Relaxed surfaces of Au2Ta12N11 (P63/mmc)

Miller indices refer to the conventional cell with roughly a = 2.9 Å, c = 77.4 Å. A slab's termination, or an adsorbate's site, needn't be the most stable one. Unless it was free, the lattice is the bulk crystal's, which may come from another functional.

A (0001) slab with Au2 beyond the crystal's formula (Au6N22Ta24), relaxed in r2SCAN:
52
Lattice="2.9396 0 0 -1.4698 2.5458 0 0 0 94.7296" pbc="T T F"
Au 1.47 0.849 7.571
Au 0 1.697 9.932
Ta 0 0 12.168
N 0 1.697 13.615
Ta 0 0 15.051
N 0 1.697 16.49
Ta 0 0 17.936
N 0 1.697 19.375
Ta 0 0 20.818
N 0 1.697 22.258
Ta 0 0 23.701
N 0 1.697 25.141
Ta 0 0 26.584
N 0 1.697 28.024
Ta 0 0 29.467
N 0 1.697 30.907
Ta 0 0 32.35
N 0 1.697 33.79
Ta 0 0 35.233
N 0 1.697 36.671
Ta 0 0 38.115
N 0 1.697 39.554
Ta 0 0 41.001
N 0 1.697 42.423
Ta 0 0 43.883
Au 0 1.697 46.141
Au 1.47 0.849 48.588
Ta 0 0 50.847
N 1.47 0.849 52.306
Ta 0 0 53.729
N 1.47 0.849 55.176
Ta 0 0 56.615
N 1.47 0.849 58.058
Ta 0 0 59.497
N 1.47 0.849 60.94
Ta 0 0 62.38
N 1.47 0.849 63.823
Ta 0 0 65.263
N 1.47 0.849 66.705
Ta 0 0 68.146
N 1.47 0.849 69.588
Ta 0 0 71.029
N 1.47 0.849 72.471
Ta 0 0 73.911
N 1.47 0.849 75.355
Ta 0 0 76.794
N 1.47 0.849 78.239
Ta 0 0 79.679
N 1.47 0.849 81.114
Ta 0 0 82.562
Au 1.47 0.849 84.798
Au 0 1.697 87.159
